Relaxed structures: Ag3Te2

In Ag3Te2, one Ag atom in 18 (10-fold site) was replaced by Li, In or Au. All runs used one cell of 30 atoms, in which the atoms and the lattice relaxed.

Ag3Te2 (P2), relaxed in r2SCAN:
{"group": "P2", "cell": {"a": 4.332, "b": 6.674, "c": 4.337, "beta": 90.33}, "sites": [["Ag", "1a", 0, 0.9956, 0], ["Ag", "1b", 0, 0.6899, 0.5], ["Ag", "1c", 0.5, 0.6899, 0], ["Te", "1a", 0, 0.422, 0], ["Te", "1d", 0.5, 0.9949, 0.5]]}

Ag3Te2 (P2), relaxed in PBEsol:
{"group": "P2", "cell": {"a": 4.258, "b": 6.534, "c": 4.259, "beta": 90.26}, "sites": [["Ag", "1a", 0, 0.9919, 0], ["Ag", "1b", 0, 0.6898, 0.5], ["Ag", "1c", 0.5, 0.6898, 0], ["Te", "1a", 0, 0.4174, 0], ["Te", "1d", 0.5, 0.0035, 0.5]]}

Ag3Te2 (P2), relaxed in HSE06:
{"group": "P2", "cell": {"a": 4.338, "b": 6.702, "c": 4.355, "beta": 90.23}, "sites": [["Ag", "1a", 0, 0.0021, 0], ["Ag", "1b", 0, 0.6882, 0.5], ["Ag", "1c", 0.5, 0.6887, 0], ["Te", "1a", 0, 0.4246, 0], ["Te", "1d", 0.5, 0.9887, 0.5]]}

Li substituting for Ag (10-fold site) in Ag3Te2 (P2), 1 in 18, relaxed in r2SCAN:
30
Lattice="-4.3689 -4.303 -6.6745 4.3689 4.303 -6.6745 8.7129 -4.2781 0" pbc="T T T"
Ag 6.52 -4.294 -11.256
Ag 4.386 -2.128 -11.261
Li 2.18 0.004 -11.138
Te 4.324 -4.302 -9.492
Te 0.004 -0.018 -9.497
Te 4.356 0.027 -9.497
Ag 0.028 -4.292 -6.656
Ag 8.683 -4.297 -6.678
Te 2.178 -2.151 -6.661
Te 6.537 -2.135 -6.654
Te 10.896 -2.119 -6.661
Ag 4.39 0.028 -6.678
Ag 13.046 0.022 -6.656
Te 2.168 -6.438 -6.644
Ag 4.378 -4.31 -6.648
Te -2.208 -2.26 -6.563
Ag 8.695 0.04 -6.648
Te 6.568 2.269 -6.563
Ag 4.318 -6.445 -4.587
Ag 2.184 -4.279 -4.581
Ag 6.542 -4.314 -4.61
Ag 0.006 -2.153 -4.628
Ag 4.365 -2.138 -4.643
Ag 8.709 -2.132 -4.643
Ag 2.18 0.004 -4.644
Ag 6.531 0.044 -4.61
Ag 4.354 2.161 -4.628
Te 4.381 -4.271 -2.817
Te 0.017 0.003 -2.84
Te 4.343 0.006 -2.84

Li substituting for Ag (10-fold site) in Ag3Te2 (P2), 1 in 18, relaxed in PBEsol:
30
Lattice="-4.2756 -4.2369 -6.5337 4.2756 4.2369 -6.5337 8.5314 -4.2171 0" pbc="T T T"
Ag 8.515 -4.218 -13.014
Ag 6.4 -4.228 -11.009
Ag 4.28 -2.098 -11.027
Li 2.134 0.003 -10.981
Te 4.245 -4.235 -9.258
Te 0.043 -0.013 -9.27
Te 4.226 0.019 -9.27
Te 2.125 -6.342 -6.555
Te 2.133 -2.118 -6.57
Te 6.4 -2.105 -6.566
Te 10.667 -2.093 -6.57
Ag 0.01 -4.229 -6.481
Ag 4.267 -4.236 -6.478
Ag 8.506 -4.228 -6.508
Te -2.157 -2.201 -6.508
Ag 4.295 0.017 -6.508
Ag 8.533 0.025 -6.478
Te 6.426 2.208 -6.508
Ag 4.245 -6.349 -4.493
Ag 2.124 -4.219 -4.476
Ag 6.399 -4.248 -4.512
Ag -0.004 -2.122 -4.525
Ag 4.274 -2.106 -4.53
Ag 8.526 -2.105 -4.53
Ag 2.134 0.003 -4.539
Ag 6.401 0.037 -4.512
Ag 4.273 2.129 -4.525
Te 4.28 -4.213 -2.725
Te 0.011 0 -2.742
Te 4.258 0.007 -2.742

Li substituting for Ag (10-fold site) in Ag3Te2 (P2), 1 in 18, relaxed in HSE06:
30
Lattice="-4.3831 -4.2817 -6.7232 4.3831 4.2817 -6.7232 8.7599 -4.2758 0" pbc="T T T"
Ag 6.566 -4.277 -11.31
Ag 4.382 -2.124 -11.342
Li 2.191 0.001 -11.224
Te 4.349 -4.29 -9.578
Te 0.023 -0.016 -9.58
Te 4.358 0.018 -9.58
Ag 8.729 -4.299 -6.773
Ag 4.412 0.025 -6.773
Ag 0.027 -4.277 -6.747
Ag 4.405 -4.302 -6.746
Te 2.19 -2.15 -6.659
Te 6.57 -2.137 -6.66
Te 10.951 -2.124 -6.659
Ag 8.736 0.028 -6.746
Te 2.187 -6.419 -6.64
Te -2.212 -2.243 -6.588
Te 6.593 2.245 -6.588
Ag -0.008 -2.15 -4.656
Ag 4.378 -2.136 -4.67
Ag 8.763 -2.137 -4.67
Ag 2.191 0.001 -4.655
Ag 4.389 2.152 -4.656
Ag 4.376 -6.431 -4.618
Ag 2.191 -4.279 -4.587
Ag 6.578 -4.294 -4.63
Ag 6.563 0.02 -4.63
Te 4.409 -4.266 -2.855
Te 0.014 -0.003 -2.875
Te 4.367 0.005 -2.875
Ag 8.731 -4.279 -0.024

In substituting for Ag (10-fold site) in Ag3Te2 (P2), 1 in 18, relaxed in r2SCAN:
30
Lattice="-4.5233 -4.4901 -6.5995 4.5233 4.4901 -6.5995 8.7999 -4.2411 0" pbc="T T T"
Ag 6.49 -4.496 -11.253
Ag 8.211 -2.133 -10.977
Ag 5.03 -2.025 -10.977
In 2.221 0.041 -10.717
Te 4.3 -4.236 -9.436
Te 8.611 -4.409 -9.327
Te 4.63 0.251 -9.327
Te 2.097 -6.569 -6.717
Ag 0.052 -4.33 -6.651
Te 2.168 -2.15 -6.676
Ag 13.189 0.172 -6.651
Te 2.273 2.233 -6.676
Ag 4.451 -4.499 -6.597
Te 6.62 -2.079 -6.61
Ag 8.79 0.341 -6.597
Ag 8.916 -4.084 -6.542
Ag 4.325 -0.074 -6.542
Te -2.368 -2.491 -6.261
Te 6.809 2.574 -6.261
Ag 2.228 -4.153 -4.654
Ag 6.625 -4.304 -4.635
Ag 4.472 -2.236 -4.625
Ag 0.112 -2.059 -4.627
Ag 8.769 -1.922 -4.625
Ag 2.221 0.042 -4.566
Ag 6.616 0.146 -4.635
Ag 4.329 2.142 -4.627
Te 8.811 -4.117 -2.869
Te 4.43 -0.041 -2.869
Te 4.417 -4.412 -2.837

In substituting for Ag (10-fold site) in Ag3Te2 (P2), 1 in 18, relaxed in PBEsol:
30
Lattice="-4.3275 -4.2917 -6.5159 4.3275 4.2917 -6.5159 8.6624 -4.2989 0" pbc="T T T"
Ag 6.443 -4.372 -11.115
Ag 4.589 -2.155 -11.007
In 2.165 -0.001 -10.656
Te 4.322 -4.31 -9.276
Te 8.452 -4.3 -9.172
Te 4.54 -0.002 -9.172
Te 2.169 -6.442 -6.639
Te 6.496 -2.151 -6.555
Te 2.161 -2.123 -6.586
Te 2.169 2.12 -6.586
Ag 0.095 -4.27 -6.524
Ag 4.397 -4.323 -6.503
Ag 8.595 0.022 -6.503
Ag 12.898 -0.031 -6.524
Ag 0.026 -0.009 -6.407
Ag 4.304 0.006 -6.407
Te -2.21 -2.309 -6.35
Te 6.539 2.307 -6.35
Ag 2.222 -4.22 -4.6
Ag 4.366 -2.168 -4.555
Ag 8.626 -2.134 -4.555
Ag 4.076 -6.438 -4.491
Ag 6.491 -4.346 -4.528
Ag 0.135 -2.142 -4.484
Ag 2.165 -0.001 -4.484
Ag 6.501 0.045 -4.528
Ag 4.195 2.14 -4.484
Te 4.343 -4.283 -2.76
Te 8.644 -4.266 -2.778
Te 4.349 -0.035 -2.778

In substituting for Ag (10-fold site) in Ag3Te2 (P2), 1 in 18, relaxed in HSE06:
30
Lattice="-4.5047 -4.4864 -6.6627 4.5047 4.4864 -6.6627 8.8086 -4.2828 0" pbc="T T T"
Ag 6.517 -4.43 -11.373
Ag 4.829 -2.075 -11.105
Ag 8.417 -2.14 -11.105
In 2.219 0.034 -10.802
Te 4.323 -4.318 -9.544
Te 8.625 -4.427 -9.428
Te 4.621 0.212 -9.428
Ag 0.049 -4.34 -6.774
Ag 13.198 0.125 -6.774
Te 2.118 -6.594 -6.668
Ag 4.498 -4.494 -6.726
Te 2.168 -2.167 -6.668
Ag 8.749 0.28 -6.726
Te 2.269 2.235 -6.668
Ag 8.925 -4.155 -6.646
Te 6.623 -2.107 -6.629
Ag 4.321 -0.06 -6.646
Te -2.345 -2.497 -6.291
Te 6.783 2.565 -6.291
Ag 2.224 -4.271 -4.711
Ag 6.619 -4.336 -4.66
Ag 4.429 -2.23 -4.677
Ag 8.818 -1.985 -4.677
Ag 6.627 0.121 -4.66
Ag 0.11 -2.091 -4.629
Ag 2.219 0.034 -4.598
Ag 4.328 2.159 -4.629
Te 4.419 -4.383 -2.881
Te 8.81 -4.168 -2.915
Te 4.437 -0.047 -2.915

Au substituting for Ag (10-fold site) in Ag3Te2 (P2), 1 in 18, relaxed in r2SCAN:
30
Lattice="-4.3357 -4.3684 -6.6604 4.3357 4.3684 -6.6604 8.6284 -4.3257 0" pbc="T T T"
Ag 0.029 0 -13.282
Ag 6.493 -4.334 -11.262
Ag 4.336 -2.186 -11.259
Au 2.161 0.007 -11.29
Te 4.342 -4.344 -9.465
Te 0.056 -0.001 -9.497
Te 4.266 0.015 -9.497
Te 2.139 -6.524 -6.634
Te 6.472 -6.482 -6.629
Ag -0.043 -4.354 -6.622
Ag 4.294 -4.329 -6.626
Ag 8.633 -4.313 -6.634
Te 2.154 -2.168 -6.627
Te 6.475 -2.156 -6.632
Ag 4.317 0.002 -6.634
Ag 8.656 0.017 -6.626
Te 2.168 2.182 -6.627
Te 6.477 2.17 -6.629
Ag 4.278 -6.494 -4.598
Ag 2.121 -4.345 -4.601
Ag 6.454 -4.324 -4.589
Ag 4.313 -2.161 -4.584
Ag 8.637 -2.151 -4.583
Ag 0.018 -2.149 -4.589
Ag 2.161 0.007 -4.581
Ag 6.496 0.013 -4.589
Ag 4.303 2.163 -4.589
Te 4.273 -4.335 -2.805
Te 8.614 -4.319 -2.797
Te 4.336 0.007 -2.797

Au substituting for Ag (10-fold site) in Ag3Te2 (P2), 1 in 18, relaxed in PBEsol:
30
Lattice="-4.2569 -4.2845 -6.5272 4.2569 4.2845 -6.5272 8.4835 -4.2544 0" pbc="T T T"
Ag 0.023 0 -12.994
Ag 6.376 -4.259 -11.037
Ag 4.251 -2.143 -11.034
Au 2.123 0.005 -11.045
Te 0.03 0.002 -9.268
Te 4.217 0.008 -9.268
Te 4.26 -4.266 -9.249
Te 2.108 -6.407 -6.555
Te 6.365 -6.364 -6.557
Te 6.365 -2.122 -6.554
Te 6.366 2.12 -6.557
Ag -0.033 -4.275 -6.467
Ag 4.228 -4.255 -6.472
Ag 8.488 -4.245 -6.476
Te 2.116 -2.132 -6.549
Ag 4.242 0 -6.476
Ag 8.502 0.011 -6.472
Te 2.131 2.142 -6.549
Ag 4.223 -6.386 -4.507
Ag 2.098 -4.27 -4.51
Ag 6.353 -4.247 -4.498
Ag 0.007 -2.119 -4.498
Ag 4.237 -2.126 -4.493
Ag 8.494 -2.118 -4.493
Ag 2.123 0.005 -4.492
Ag 6.377 0.003 -4.498
Ag 4.24 2.129 -4.498
Te 4.213 -4.263 -2.721
Te 8.474 -4.25 -2.714
Te 4.256 0.006 -2.714

Au substituting for Ag (10-fold site) in Ag3Te2 (P2), 1 in 18, relaxed in HSE06:
30
Lattice="-4.3392 -4.3793 -6.6848 4.3392 4.3793 -6.6848 8.6504 -4.3514 0" pbc="T T T"
Au 2.165 0.005 -11.354
Ag 6.523 -4.36 -11.289
Ag 4.349 -2.199 -11.288
Te 0.083 0.001 -9.552
Te 4.247 0.008 -9.552
Te 4.372 -4.364 -9.513
Ag -0.034 -4.368 -6.696
Ag 4.294 -4.344 -6.691
Ag 8.656 -4.334 -6.701
Ag 4.325 -0.008 -6.701
Ag 8.686 0.002 -6.691
Te 2.151 -6.55 -6.617
Te 6.485 -6.516 -6.611
Te 2.153 -2.177 -6.609
Te 6.49 -2.171 -6.613
Te 2.177 2.186 -6.609
Te 6.496 2.174 -6.611
Ag 4.292 -6.522 -4.603
Ag 2.118 -4.362 -4.604
Ag 6.463 -4.346 -4.594
Ag 0.01 -2.159 -4.595
Ag 4.322 -2.175 -4.585
Ag 8.658 -2.167 -4.585
Ag 2.165 0.005 -4.585
Ag 6.517 0.004 -4.594
Ag 4.32 2.169 -4.595
Te 4.269 -4.357 -2.828
Te 8.63 -4.346 -2.826
Te 4.35 0.003 -2.826
Ag 0.024 -0.002 -0.011
